Relaxed point defects in Lu2ZnSe4 (P63mc)

Each is one defect in a periodic cell, named by the atoms that it adds and removes. Nearby atoms may have rearranged, and its site needn't be the most stable one. Unless it was free, the lattice is the bulk crystal's, which may come from another functional.

One Se vacancy (Lu24Se47Zn12, charge +2), loosely relaxed in r2SCAN:
83
Lattice="0 0 13.0122 12.0044 6.9307 0 0 13.8615 0" pbc="T T T"
Lu 7.954 9.254 0.097
Lu 11.968 16.212 0.095
Lu 3.991 2.319 0.167
Zn 4.067 6.918 0.598
Zn 0.044 13.81 0.6
Zn 8.023 13.857 0.665
Se 9.961 7.905 1.554
Se 2.138 8.217 1.553
Se 1.907 1.186 1.72
Se 0.012 4.612 1.673
Se 3.922 4.689 1.721
Se 5.979 8.038 1.682
Se 0.03 11.595 1.682
Se 4.01 11.569 1.674
Se 8.041 11.585 1.687
Se 6.059 14.983 1.691
Se 10.002 14.967 1.693
Se 7.988 18.459 1.679
Lu 1.918 6.055 3.021
Lu 11.724 9.166 3.022
Lu 6.006 5.764 3.247
Lu 2.014 12.703 3.247
Lu 6.017 12.673 3.235
Lu 8.04 16.166 3.237
Lu 4.078 9.299 3.284
Lu 10.033 12.686 3.277
Lu 9.99 19.544 3.28
Se 0 0.086 4.702
Se 3.919 6.882 4.699
Se 8.017 13.846 4.765
Se 8.007 6.832 4.914
Se 2.082 10.435 4.914
Se 4.022 13.732 4.935
Se 6.127 17.367 4.932
Se 0.063 6.765 4.959
Se 5.988 10.427 4.954
Se 10.17 10.421 4.96
Se 9.969 17.323 4.951
Zn 0.045 9.214 5.679
Zn 8.039 9.206 5.679
Zn 4.747 15.741 5.978
Lu 4.006 11.502 6.671
Lu 8.048 18.5 6.673
Lu 11.789 11.671 6.866
Zn 3.98 6.925 7.095
Zn 12 6.955 7.096
Zn 7.904 13.918 7.146
Se 0.047 2.289 8.133
Se 2.042 5.746 8.132
Se 5.924 5.792 8.13
Se 1.947 12.762 8.131
Se 3.995 2.31 8.2
Se 10.066 5.844 8.158
Se 3.975 9.152 8.156
Se 8.001 9.276 8.164
Se 5.998 12.767 8.207
Se 9.843 12.797 8.233
Se 7.948 16.142 8.209
Se 11.973 16.152 8.164
Lu 1.957 8.071 9.738
Lu 6.013 8.074 9.716
Lu 9.993 8.137 9.738
Lu 0.015 11.543 9.715
Lu 4.014 4.607 9.775
Lu 7.923 11.528 9.81
Lu 2.014 15.01 9.778
Lu 5.968 15.036 9.847
Lu 9.981 15.094 9.811
Se 3.996 6.932 11.234
Se 11.997 6.934 11.235
Se 7.995 13.866 11.294
Se 2.07 3.424 11.436
Se 7.996 7.023 11.393
Se 6.006 10.333 11.434
Se 1.919 10.36 11.391
Se 9.92 10.374 11.435
Se 11.983 13.948 11.437
Se 10.06 17.353 11.431
Se 5.919 3.456 11.484
Se 3.967 13.947 11.486
Zn 12.001 11.556 12.138
Zn 7.988 4.665 12.189
Zn 3.957 11.551 12.187

One Zn vacancy (Lu24Se48Zn11, charge -2), relaxed in r2SCAN:
83
Lattice="0 0 13.0122 12.0044 6.9307 0 0 13.8615 0" pbc="T T T"
Lu 3.984 2.32 0.085
Lu 0.003 9.22 0.087
Lu 8.025 9.251 0.084
Zn 0.004 0.027 0.636
Zn 3.983 6.922 0.637
Zn 8.028 13.853 0.636
Se 0 4.622 1.713
Se 8.001 4.619 1.674
Se 4.002 4.668 1.68
Se 2.042 8.063 1.682
Se 5.946 8.054 1.667
Se 10.045 8.062 1.678
Se 4.001 11.55 1.675
Se 0.002 11.619 1.662
Se 8.005 11.599 1.679
Se 1.965 14.994 1.683
Se 6.064 14.983 1.664
Se 9.967 14.995 1.684
Lu 0 2.386 3.24
Lu 1.934 5.739 3.241
Lu 6.008 5.765 3.247
Lu 9.992 5.774 3.243
Lu 3.996 9.25 3.248
Lu 2.012 12.706 3.246
Lu 5.996 12.696 3.244
Lu 10.069 12.669 3.242
Lu 8.009 16.181 3.248
Se 3.99 6.924 4.744
Se 12.001 6.939 4.742
Se 8.009 13.855 4.743
Se 7.998 6.848 4.924
Se 2.066 10.442 4.925
Se 5.928 10.432 4.926
Se 4.006 13.778 4.924
Se 6.075 17.361 4.926
Se 9.936 17.373 4.925
Se 1.943 3.498 4.966
Se -0.001 6.862 4.966
Se 10.06 10.428 4.964
Zn 7.995 9.237 5.681
Zn 4.005 16.168 5.682
Zn 12.002 16.172 5.679
Lu -0.001 4.619 6.681
Lu 8.004 4.62 6.653
Lu 4 11.551 6.653
Zn 3.997 6.928 7.137
Zn 12.002 6.938 7.135
Zn 8.006 13.858 7.136
Se -0.001 2.246 8.185
Se 2.053 5.806 8.183
Se 5.946 5.79 8.174
Se 10.042 5.814 8.176
Se 3.984 9.184 8.177
Se 7.974 9.226 8.158
Se -0.001 9.272 8.156
Se 1.957 12.749 8.173
Se 6.056 12.719 8.176
Se 9.947 12.738 8.182
Se 8.019 16.115 8.175
Se 4.028 16.157 8.159
Lu 2.041 1.207 9.798
Lu 3.975 4.562 9.798
Lu 1.93 8.092 9.798
Lu 5.996 8.082 9.754
Lu 9.961 8.139 9.797
Lu 8.03 11.492 9.797
Lu 0.002 11.555 9.753
Lu 6.008 15.014 9.752
Lu 10.072 15.022 9.797
Se 0.001 0.009 11.255
Se 3.993 6.927 11.256
Se 8.014 13.858 11.255
Se 2.135 3.385 11.425
Se 7.975 6.981 11.435
Se 6.032 10.346 11.435
Se 9.872 10.319 11.424
Se 1.943 10.395 11.432
Se 4.031 13.912 11.433
Se 12.002 14.014 11.43
Se 5.975 17.278 11.432
Se 10.064 17.325 11.436
Zn 4.003 11.55 12.177
Zn 8.005 18.481 12.176

One interstitial Se atom (Lu24Se49Zn12, charge -2), loosely relaxed in r2SCAN:
85
Lattice="0 0 13.0122 12.0044 6.9307 0 0 13.8615 0" pbc="T T T"
Lu 0.033 9.298 0.165
Lu 7.97 9.293 0.166
Lu 4.005 16.047 0.317
Zn 11.598 6.821 0.526
Zn 8.421 13.743 0.517
Zn 4.005 6.952 0.655
Se 1.469 1.164 1.275
Se 6.543 15.01 1.259
Se 4.002 4.715 1.668
Se 8.04 4.67 1.667
Se 2.063 8.09 1.684
Se 5.938 8.096 1.69
Se 0.045 11.631 1.705
Se 4 11.597 1.662
Se 7.965 11.628 1.709
Se 11.958 11.604 1.669
Se 9.851 8.048 1.769
Se 10.155 14.982 1.769
Se 4.017 15.231 2.934
Lu 11.94 9.286 3.194
Lu 2.195 13.093 3.215
Lu 5.815 13.078 3.21
Lu 8.052 16.214 3.188
Lu 1.974 5.779 3.252
Lu 6.026 5.782 3.256
Lu 3.995 9.344 3.272
Lu 9.967 12.679 3.297
Lu 10.038 19.601 3.291
Se 0.032 0.063 4.744
Se 3.996 6.96 4.749
Se 7.962 13.927 4.745
Se 1.871 3.53 4.924
Se 6.13 3.539 4.93
Se 10.041 10.426 4.948
Se 2.048 10.509 4.89
Se 5.951 10.507 4.889
Se 9.962 17.348 4.943
Se 8.011 6.837 4.957
Se 11.998 13.769 4.959
Zn 4.004 16.048 5.311
Se 4.001 13.529 5.387
Zn 0.074 9.241 5.628
Zn 7.925 9.243 5.623
Lu 11.996 11.529 6.646
Lu 8.019 18.458 6.647
Lu 3.998 11.303 6.746
Zn 4.006 6.79 7.133
Zn 0.06 13.832 7.134
Zn 7.945 13.83 7.136
Se 9.94 12.701 8.134
Se 10.071 19.63 8.132
Se 0.006 2.227 8.181
Se 2.043 5.728 8.205
Se 5.964 5.727 8.207
Se 4.003 9.018 8.237
Se 0.033 9.176 8.158
Se 7.97 9.17 8.154
Se 1.951 12.672 8.231
Se 6.053 12.662 8.232
Se 4.001 16.125 8.175
Se 7.994 16.087 8.182
Lu 9.976 8.053 9.722
Lu 8.023 11.462 9.726
Lu 10.033 14.988 9.725
Lu 11.994 18.402 9.731
Lu 4.003 4.504 9.787
Lu 1.967 8.008 9.807
Lu 6.036 8.007 9.809
Lu 2.031 14.998 9.771
Lu 5.97 14.991 9.768
Se 8.063 13.782 11.166
Se 11.951 20.72 11.175
Se 4.003 6.862 11.277
Se 1.952 10.323 11.41
Se 6.054 10.322 11.413
Se 9.946 10.305 11.434
Se 10.064 17.244 11.435
Se 2.083 3.387 11.466
Se 8.024 6.989 11.465
Se 4 13.904 11.457
Se 11.985 13.915 11.466
Se 5.925 17.247 11.461
Zn 0.029 4.565 12.181
Zn 4.004 11.544 12.187
Zn 7.975 18.431 12.179

One interstitial Se atom (Lu24Se49Zn12, charge -1, atomic moments summing to 0.7 μB), loosely relaxed in r2SCAN:
85
Lattice="0 0 13.0122 12.0044 6.9307 0 0 13.8615 0" pbc="T T T"
Lu 0.035 9.273 0.156
Lu 7.97 9.269 0.153
Lu 4.001 16.121 0.196
Zn 11.637 6.786 0.555
Zn 4.008 6.968 0.642
Zn 8.384 13.697 0.55
Se 1.523 1.186 1.362
Se 6.487 15.033 1.351
Se 4.002 4.727 1.647
Se 4 11.556 1.649
Se 8.051 4.657 1.674
Se 2.06 8.085 1.685
Se 5.948 8.087 1.694
Se 0.036 11.607 1.727
Se 7.968 11.598 1.735
Se 11.951 11.591 1.675
Se 10.122 14.961 1.748
Se 9.887 8.038 1.751
Se 4.021 15.232 2.749
Lu 1.972 5.774 3.237
Lu 6.027 5.771 3.243
Lu 11.906 9.294 3.233
Lu 2.159 12.963 3.202
Lu 5.843 12.96 3.2
Lu 8.102 16.221 3.229
Lu 4 9.31 3.278
Lu 9.982 12.68 3.319
Lu 10.023 19.612 3.312
Se 0.045 0.046 4.74
Se 3.997 6.936 4.741
Se 7.948 13.909 4.742
Se 1.882 3.511 4.909
Se 2.056 10.502 4.893
Se 5.945 10.501 4.898
Se 6.12 17.372 4.913
Se 0.004 6.836 4.961
Se 7.998 6.836 4.959
Se 10.032 10.43 4.972
Se 9.974 17.362 4.969
Se 3.993 13.575 5.31
Zn 4 16.068 5.261
Zn 0.076 9.236 5.65
Zn 7.922 9.236 5.655
Lu 3.999 11.351 6.746
Lu 12.002 11.531 6.66
Lu 8.008 18.462 6.661
Zn 4.002 6.815 7.126
Zn 0.04 13.831 7.134
Zn 7.957 13.831 7.136
Se 0 2.225 8.18
Se 2.043 5.744 8.194
Se 5.958 5.745 8.194
Se 4.004 9.046 8.222
Se 0.024 9.19 8.166
Se 7.981 9.187 8.172
Se 1.945 12.682 8.22
Se 6.052 12.676 8.223
Se 9.942 12.71 8.151
Se 4 16.132 8.173
Se 8.001 16.085 8.183
Se 10.062 19.638 8.154
Lu 9.981 8.063 9.742
Lu 8.017 11.483 9.743
Lu 10.032 14.995 9.739
Lu 11.998 18.413 9.742
Lu 4.002 4.519 9.765
Lu 1.97 8.021 9.794
Lu 6.035 8.02 9.801
Lu 2.037 15.004 9.757
Lu 5.963 15.004 9.754
Se 8.039 13.812 11.206
Se 11.975 20.739 11.21
Se 4.002 6.871 11.266
Se 2.07 3.402 11.441
Se 1.949 10.326 11.418
Se 6.055 10.327 11.423
Se 9.94 10.32 11.445
Se 5.939 17.265 11.442
Se 10.073 17.251 11.445
Se 8.023 6.984 11.466
Se 4.002 13.915 11.459
Se 11.99 13.914 11.466
Zn 0.02 4.576 12.187
Zn 4.003 11.543 12.172
Zn 7.992 18.438 12.187

One interstitial Lu atom (Lu25Se48Zn12, charge +3), loosely relaxed in r2SCAN:
85
Lattice="0 0 13.0122 12.0044 6.9307 0 0 13.8615 0" pbc="T T T"
Lu 7.973 9.232 0.093
Lu 11.974 16.172 0.098
Zn 11.872 6.866 0.612
Zn 3.93 7.019 0.593
Zn 8.018 13.8 0.61
Se 5.883 8.076 1.633
Se 9.92 14.956 1.631
Se 2.006 1.169 1.741
Se 3.976 4.556 1.746
Se 7.968 4.623 1.659
Se 1.991 8.034 1.66
Se 10.025 8.063 1.655
Se 3.946 11.527 1.666
Se 11.955 11.54 1.651
Se 7.943 11.598 1.653
Se 5.913 15.05 1.746
Se 11.997 18.531 1.664
Lu 9.978 5.767 3.237
Lu 6.034 5.88 3.202
Lu 5.943 12.615 3.247
Lu 9.975 12.671 3.245
Lu 8.083 16.195 3.205
Lu 1.881 5.791 3.263
Lu 3.929 9.249 3.27
Lu 11.899 9.282 3.269
Lu 1.977 12.628 3.286
Lu 3.876 2.277 3.562
Se 3.966 6.894 4.715
Se 11.984 6.937 4.737
Se 7.944 13.872 4.708
Se 1.854 3.514 4.921
Se 6.049 3.509 4.868
Se 7.987 6.886 4.896
Se 5.881 10.409 4.936
Se 10.012 10.445 4.945
Se 11.933 13.771 4.937
Se 9.913 17.374 4.93
Se 2.018 10.409 4.954
Se 3.995 13.774 4.956
Zn 7.952 9.265 5.683
Zn 11.956 16.142 5.683
Lu 8.089 4.762 6.65
Lu 3.954 11.475 6.68
Lu 11.944 11.55 6.667
Zn 5.751 16.019 6.811
Zn 0.019 0.022 7.126
Zn 3.962 6.891 7.106
Zn 8.015 13.708 7.083
Se 5.917 5.747 8.141
Se 7.859 16.089 8.07
Se 3.884 2.276 8.208
Se 2.013 5.777 8.155
Se 10.057 5.823 8.177
Se 3.962 9.135 8.164
Se 7.95 9.228 8.16
Se 11.984 9.183 8.184
Se 1.923 12.706 8.179
Se 9.913 12.709 8.203
Se 5.993 12.764 8.152
Se 11.91 16.144 8.167
Lu 1.929 8.067 9.724
Lu 5.986 8.057 9.742
Lu 9.948 8.121 9.748
Lu 7.925 11.503 9.747
Lu 3.955 4.597 9.752
Lu 1.938 14.966 9.789
Lu 9.991 14.978 9.79
Lu 11.978 18.427 9.752
Lu 5.869 14.976 9.866
Se 3.949 6.901 11.243
Se 11.946 6.904 11.261
Se 7.933 13.85 11.253
Se 1.995 3.419 11.402
Se 5.926 3.438 11.413
Se 7.973 6.998 11.42
Se 1.897 10.32 11.413
Se 6.017 10.325 11.42
Se 9.88 10.369 11.418
Se 11.952 13.922 11.423
Se 10.014 17.26 11.408
Se 3.918 13.873 11.47
Zn 7.996 4.634 12.171
Zn 3.958 11.466 12.193
Zn 11.933 11.547 12.177
Lu 3.949 2.32 12.975

One interstitial Zn atom (Lu24Se48Zn13, charge +2), relaxed in r2SCAN:
85
Lattice="0 0 13.0122 12.0044 6.9307 0 0 13.8615 0" pbc="T T T"
Lu 3.701 2.139 0.035
Lu 0.029 9.23 0.163
Lu 8.008 9.271 0.163
Zn 11.929 6.887 0.621
Zn 4.036 6.955 0.6
Zn 8.041 13.874 0.602
Zn 6.14 17.396 0.923
Se 4.043 4.623 1.62
Se 8.084 4.666 1.631
Se 6.024 15.044 1.622
Se 1.877 1.084 1.695
Se 0.024 4.62 1.67
Se 2.076 8.008 1.665
Se 5.966 8.042 1.679
Se 10.021 8.037 1.703
Se 4.014 11.571 1.671
Se 7.975 11.652 1.668
Se 9.947 15.006 1.678
Se 11.972 18.521 1.704
Lu 3.998 9.26 3.237
Lu 10.02 12.694 3.238
Lu 1.957 5.77 3.309
Lu 6.045 5.839 3.348
Lu 11.968 9.278 3.272
Lu 2.015 12.657 3.272
Lu 5.977 12.669 3.311
Lu 8.079 16.175 3.348
Lu 10.049 5.801 3.366
Se 0.037 0.022 4.776
Se 3.993 6.936 4.756
Se 8.004 13.851 4.757
Se 1.932 3.499 4.928
Se 6.077 3.508 4.906
Se 2.073 10.413 4.925
Se 5.932 10.43 4.926
Se 10.055 10.451 4.926
Se 3.997 13.786 4.928
Se 12.002 13.784 4.925
Se 8.02 6.861 4.973
Se 9.951 17.375 4.974
Zn 4 2.31 5.672
Zn 0.023 9.23 5.69
Zn 8.005 9.267 5.689
Lu 7.993 4.616 6.69
Lu 3.991 11.543 6.652
Lu 11.992 11.548 6.651
Zn 3.999 6.927 7.152
Zn 11.975 6.916 7.158
Zn 7.997 13.865 7.153
Se 4.013 2.318 8.175
Se 2.031 5.812 8.169
Se 5.941 5.79 8.198
Se 10.035 5.795 8.202
Se 3.989 9.182 8.171
Se 8.001 9.241 8.166
Se 11.987 9.185 8.156
Se 1.941 12.721 8.155
Se 6.048 12.717 8.169
Se 9.946 12.728 8.17
Se 7.982 16.115 8.201
Se 12.002 16.172 8.167
Lu 1.988 1.149 9.691
Lu 3.947 4.616 9.733
Lu 6.005 8.114 9.738
Lu 5.97 14.973 9.735
Lu 10.028 15.007 9.74
Lu 1.971 8.102 9.76
Lu 9.991 8.11 9.752
Lu 0.013 11.529 9.752
Lu 8.002 11.519 9.759
Se 4 6.925 11.239
Se 12.002 6.93 11.246
Se 7.997 13.863 11.239
Se 2.001 3.428 11.38
Se 7.996 7.055 11.433
Se 1.93 10.35 11.448
Se 6.071 10.35 11.448
Se 9.927 10.359 11.448
Se 3.968 13.883 11.38
Se 11.998 13.946 11.447
Se 10.108 17.26 11.435
Se 5.96 3.442 11.471
Zn 8.173 4.72 12.001
Zn 4.003 11.492 12.184
Zn 11.952 11.583 12.184

Se in place of one Lu atom (Lu23Se49Zn12, charge -1), relaxed in r2SCAN:
84
Lattice="0 0 13.0122 12.0044 6.9307 0 0 13.8615 0" pbc="T T T"
Lu 3.992 2.318 0.135
Lu 0.005 9.228 0.135
Lu 8.014 9.242 0.137
Zn 0.004 13.823 0.647
Zn 7.967 13.886 0.644
Zn 4.037 6.953 0.653
Se 0 4.62 1.613
Se 3.994 4.692 1.677
Se 2.056 8.042 1.68
Se 5.975 8.067 1.725
Se 10.066 8.05 1.672
Se 3.999 11.541 1.695
Se 0.001 11.586 1.714
Se 8.005 11.622 1.667
Se 1.944 14.98 1.673
Se 6.032 14.999 1.715
Se 9.945 14.982 1.669
Se 7.999 18.477 1.695
Lu 0.003 2.366 3.24
Lu 10.051 12.683 3.239
Lu 1.938 5.739 3.262
Lu 6 5.752 3.277
Lu 9.986 5.78 3.272
Lu 3.983 9.24 3.277
Lu 2.016 12.71 3.274
Lu 6 12.686 3.269
Lu 8.017 16.174 3.274
Se 2.16 3.356 4.798
Se 3.97 6.908 4.77
Se 12.001 6.958 4.763
Se 9.861 10.315 4.786
Se 8.024 13.84 4.762
Se 11.988 14.049 4.799
Se 5.911 10.433 4.95
Se 4.019 13.754 4.949
Se 9.92 17.389 4.948
Se 7.989 6.833 4.953
Se 2.082 10.469 4.958
Se 6.106 17.352 4.957
Se 0.007 4.62 5.458
Zn 7.834 9.144 5.79
Zn 0 9.438 5.782
Zn 4.164 16.075 5.785
Lu 8.005 4.623 6.707
Lu 4.006 11.551 6.709
Zn 0.003 0.032 7.187
Zn 3.973 6.916 7.193
Zn 8.033 13.849 7.187
Se 0.001 2.243 8.164
Se 2.058 5.807 8.164
Se 5.982 5.824 8.203
Se 4.038 9.2 8.204
Se 7.997 9.234 8.213
Se 0.004 9.25 8.213
Se 1.952 12.702 8.201
Se 9.945 12.74 8.162
Se 6.026 12.753 8.203
Se 7.974 16.132 8.202
Se 4.015 16.166 8.214
Se 10.058 19.629 8.201
Lu 1.96 1.178 9.724
Lu 3.961 4.645 9.726
Lu 2.007 8.036 9.725
Lu 10.051 8.107 9.725
Lu 8.051 11.577 9.725
Lu 10.001 14.966 9.724
Lu 6.036 8.103 9.811
Lu 0.005 11.513 9.808
Lu 5.974 15.035 9.808
Se 4.017 6.936 11.286
Se 0.005 13.848 11.283
Se 7.995 13.867 11.281
Se 2.073 3.424 11.437
Se 0.004 7.011 11.436
Se 9.935 10.351 11.436
Se 5.922 3.449 11.459
Se 8.035 7.01 11.459
Se 1.951 10.331 11.459
Se 6.091 10.378 11.461
Se 3.978 13.942 11.459
Se 10.065 17.262 11.459
Zn 0.003 4.621 12.122
Zn 4.009 11.55 12.194
Zn 8.006 18.48 12.193

Se in place of one Lu atom (Lu23Se49Zn12, charge -3), loosely relaxed in r2SCAN:
84
Lattice="0 0 13.0122 12.0044 6.9307 0 0 13.8615 0" pbc="T T T"
Lu 3.943 2.33 0.175
Lu 8.029 9.269 0.174
Lu 11.982 16.142 0.172
Zn 4.021 7.026 0.638
Zn 7.942 13.9 0.635
Zn 11.928 20.746 0.636
Se 1.86 1.093 1.605
Se 3.999 4.771 1.596
Se 7.997 4.639 1.681
Se 2.03 8.036 1.7
Se 5.965 8.105 1.737
Se 10.07 8.103 1.712
Se 3.981 11.546 1.677
Se 11.996 11.55 1.695
Se 8.007 11.654 1.655
Se 6.004 15.015 1.727
Se 9.919 14.959 1.661
Se 11.965 18.514 1.726
Lu 2.002 12.741 3.245
Lu 5.978 5.753 3.254
Lu 9.961 5.836 3.278
Lu 3.936 9.255 3.283
Lu 6.007 12.656 3.253
Lu 8.047 16.187 3.259
Lu 1.929 5.72 3.401
Lu 10.049 12.673 3.399
Lu 12.002 9.365 3.464
Se 2.625 3.039 4.303
Se 0.001 0 4.801
Se 4.001 6.926 4.797
Se 9.797 10.377 4.833
Se 7.946 13.887 4.777
Se 11.911 14.053 4.814
Se 5.848 10.422 4.949
Se 2.055 10.497 4.945
Se 9.899 17.451 4.943
Se 7.944 6.819 4.953
Se 4.043 13.688 4.953
Se 6.165 17.363 4.959
Se 0.927 4.227 5.406
Zn 7.905 9.213 5.593
Zn 11.966 16.263 5.628
Zn 4.308 15.984 5.814
Lu 8.009 4.637 6.696
Lu 3.978 11.529 6.691
Zn 3.961 6.919 7.216
Zn 11.992 6.964 7.216
Zn 8.017 13.846 7.191
Se 3.976 2.325 8.212
Se 2.056 5.835 8.232
Se 5.973 5.822 8.222
Se 4.015 9.21 8.216
Se 7.971 9.242 8.168
Se 11.984 9.167 8.203
Se 1.942 12.703 8.224
Se 9.935 12.742 8.155
Se 5.997 12.76 8.207
Se 7.95 16.138 8.21
Se 11.984 16.193 8.179
Se 10.032 19.638 8.217
Lu 1.924 1.176 9.749
Lu 1.972 8.067 9.733
Lu 10.007 8.129 9.716
Lu 8.04 11.57 9.7
Lu 9.997 14.963 9.71
Lu 3.953 4.672 9.76
Lu 6.042 8.131 9.788
Lu 5.948 15.043 9.804
Lu 11.979 18.43 9.793
Se 11.958 6.903 11.269
Se 4.015 6.986 11.273
Se 7.97 13.872 11.264
Se 2.05 3.434 11.442
Se 9.925 10.368 11.436
Se 11.987 13.939 11.447
Se 5.901 3.444 11.471
Se 8.011 7.03 11.472
Se 1.915 10.348 11.473
Se 6.085 10.387 11.464
Se 3.961 13.953 11.466
Se 10.044 17.26 11.46
Zn 7.99 4.63 12.189
Zn 3.996 11.551 12.187
Zn 11.99 11.555 12.238

Se in place of one Lu atom (Lu23Se49Zn12, charge -2, atomic moments summing to 0.7 μB), relaxed in r2SCAN:
84
Lattice="0 0 13.0122 12.0044 6.9307 0 0 13.8615 0" pbc="T T T"
Lu 3.963 2.33 0.161
Lu 8.016 9.262 0.154
Lu 11.992 16.149 0.152
Zn 4.027 6.985 0.644
Zn 7.952 13.892 0.639
Zn 11.971 20.741 0.644
Se 1.892 1.12 1.648
Se 3.982 4.731 1.648
Se 7.995 4.636 1.687
Se 2.044 8.038 1.681
Se 5.964 8.091 1.73
Se 10.068 8.072 1.676
Se 3.984 11.548 1.686
Se 8.005 11.642 1.66
Se 11.984 11.562 1.652
Se 6.015 15.008 1.717
Se 9.928 14.969 1.664
Se 11.983 18.509 1.725
Lu 1.901 5.751 3.336
Lu 5.981 5.76 3.263
Lu 9.972 5.815 3.277
Lu 3.948 9.254 3.282
Lu 11.969 9.343 3.34
Lu 2.002 12.732 3.26
Lu 6.003 12.668 3.258
Lu 10.042 12.684 3.346
Lu 8.033 16.186 3.258
Se 2.454 3.185 4.534
Se 9.775 10.333 4.747
Se 3.973 6.917 4.786
Se 12 6.961 4.784
Se 7.972 13.876 4.774
Se 11.939 14.084 4.765
Se 4.032 13.725 4.95
Se 9.907 17.426 4.944
Se 7.958 6.818 4.955
Se 5.875 10.425 4.951
Se 2.063 10.494 4.956
Se 6.136 17.361 4.955
Se 0.573 4.32 5.415
Zn 7.882 9.181 5.7
Zn 11.983 16.305 5.701
Zn 4.293 16.001 5.839
Lu 8.01 4.629 6.702
Lu 3.993 11.541 6.7
Zn 0 0.032 7.205
Zn 3.976 6.922 7.207
Zn 8.021 13.851 7.193
Se 9.945 12.74 8.143
Se 3.998 2.312 8.233
Se 2.068 5.821 8.2
Se 5.979 5.821 8.217
Se 4.028 9.207 8.214
Se 7.988 9.236 8.185
Se 12.003 9.166 8.194
Se 1.948 12.701 8.217
Se 6.008 12.76 8.21
Se 7.957 16.135 8.213
Se 11.996 16.187 8.188
Se 10.048 19.634 8.211
Lu 1.988 8.054 9.727
Lu 10.034 8.118 9.725
Lu 8.05 11.575 9.703
Lu 10.002 14.961 9.71
Lu 1.943 1.168 9.751
Lu 3.96 4.661 9.752
Lu 6.041 8.117 9.799
Lu 5.964 15.035 9.825
Lu 11.994 18.431 9.8
Se 4.016 6.965 11.278
Se 7.991 13.865 11.272
Se 11.983 20.763 11.279
Se 2.058 3.431 11.441
Se 9.928 10.362 11.434
Se 11.998 13.942 11.436
Se 5.912 3.449 11.472
Se 8.023 7.025 11.466
Se 1.93 10.337 11.466
Se 6.089 10.385 11.457
Se 3.968 13.946 11.474
Se 10.052 17.258 11.458
Zn 7.999 4.628 12.19
Zn 4.002 11.546 12.191
Zn 11.993 11.557 12.181

Lu in place of one Se atom (Lu25Se47Zn12, charge +1), relaxed in r2SCAN:
84
Lattice="0 0 13.0122 12.0044 6.9307 0 0 13.8615 0" pbc="T T T"
Lu 0.013 9.232 0.108
Lu 4.01 16.164 0.109
Lu 7.988 9.248 0.194
Zn 4.017 6.912 0.649
Zn 0.014 13.855 0.648
Zn 8.03 13.863 0.647
Se 4.03 11.531 1.612
Se 0.019 4.626 1.668
Se 3.997 4.65 1.685
Se 2.035 8.03 1.665
Se 5.963 8.047 1.725
Se 0.022 11.607 1.71
Se 8.02 11.607 1.714
Se 1.963 14.971 1.716
Se 6.069 15.018 1.665
Se 9.978 15.004 1.689
Se 7.994 18.45 1.655
Se 10.1 8.035 1.762
Lu 0.069 2.411 3.201
Lu 3.956 9.241 3.232
Lu 2.121 12.635 3.153
Lu 5.982 12.743 3.222
Lu 9.938 19.522 3.168
Lu 6.001 5.705 3.252
Lu 1.997 5.765 3.292
Lu 10.056 12.736 3.255
Lu 8.012 16.179 3.298
Se 4.026 6.938 4.767
Se 8.006 13.833 4.766
Se 8.059 6.786 4.904
Se 0.01 6.858 4.939
Se 10.13 10.403 4.908
Se 2.015 10.492 4.918
Se 5.784 10.529 4.885
Se 3.934 13.792 4.916
Se 6.062 17.341 4.942
Se 9.97 17.392 4.941
Se 1.936 3.467 4.951
Zn 7.68 9.351 5.59
Zn 4.009 16.164 5.677
Zn 11.997 16.16 5.67
Zn 0.588 13.599 5.963
Lu 10.007 8.072 6.473
Lu 0.041 4.661 6.659
Lu 3.951 11.573 6.689
Lu 7.987 18.409 6.662
Zn 4.021 6.938 7.165
Zn 8.007 13.815 7.163
Se 1.858 12.798 8.008
Se 9.983 5.859 8.146
Se 11.927 9.201 8.139
Se 2.065 5.808 8.189
Se 5.977 5.808 8.186
Se 0.004 9.234 8.167
Se 4.049 9.195 8.197
Se 8.055 9.21 8.237
Se 6.057 12.682 8.199
Se 9.971 12.708 8.196
Se 8.008 16.082 8.177
Se 4.005 16.169 8.17
Lu 2.003 1.16 9.696
Lu 11.997 18.477 9.679
Lu 4.019 4.595 9.758
Lu 2 8.108 9.751
Lu 6.044 8.07 9.819
Lu 8.035 11.523 9.812
Lu 5.985 15.001 9.75
Lu 10.033 15.016 9.761
Lu 9.98 8.092 9.958
Se 4.004 6.924 11.271
Se 0.052 13.83 11.267
Se 8.012 13.863 11.271
Se 2.066 3.397 11.409
Se 0.017 7.01 11.437
Se 1.913 10.39 11.392
Se 3.969 13.936 11.399
Se 5.935 17.265 11.43
Se 10.103 17.304 11.409
Se 8.001 6.981 11.526
Se 6.087 10.348 11.464
Se 9.953 10.367 11.515
Zn 4 11.547 12.102
Zn 0.04 4.629 12.159
Zn 8.014 18.425 12.151
